Relaxed structures from a DFT study of gaseous Bi(SiH3)2; name: bis(silyl)bismuth

They can include metastable forms and fragments. An ion may have rearranged or come apart. Learned potentials proposed many of the starting structures.

The neutral form of Bi(SiH3)2 (1 Bi, 6 H and 2 Si atoms, doublet), relaxed in ωB97X-D3(BJ):
9
pbc="F F F"
Bi 0.883 1.12 1.361
Si 1.027 0.737 -1.206
H -0.133 1.385 -1.87
H 0.989 -0.715 -1.517
H 2.275 1.31 -1.771
Si -0.985 -0.684 1.271
H -1.788 -0.697 2.519
H -1.895 -0.431 0.125
H -0.372 -2.025 1.089

The cation of Bi(SiH3)2 (1 Bi, 6 H and 2 Si atoms, charge +1, singlet), relaxed in ωB97X-D3(BJ):
9
pbc="F F F"
Bi 0.857 1.069 1.321
Si 1.023 0.73 -1.279
H -0.071 1.653 -1.669
H 0.695 -0.68 -1.568
H 2.346 1.159 -1.765
Si -1.037 -0.749 1.256
H -1.901 -0.624 2.443
H -1.748 -0.612 -0.03
H -0.163 -1.946 1.292

The anion of Bi(SiH3)2 (1 Bi, 6 H and 2 Si atoms, charge -1, singlet), relaxed in ωB97X-D3(BJ):
9
pbc="F F F"
Bi -1.617 1.068 0.267
Si -1.014 -1.424 0.17
H -2.225 -2.29 0.373
H -0.04 -1.921 1.2
H -0.426 -1.924 -1.117
Si 0.875 1.516 -0.147
H 1.833 0.994 0.884
H 1.448 0.992 -1.433
H 1.167 2.989 -0.198
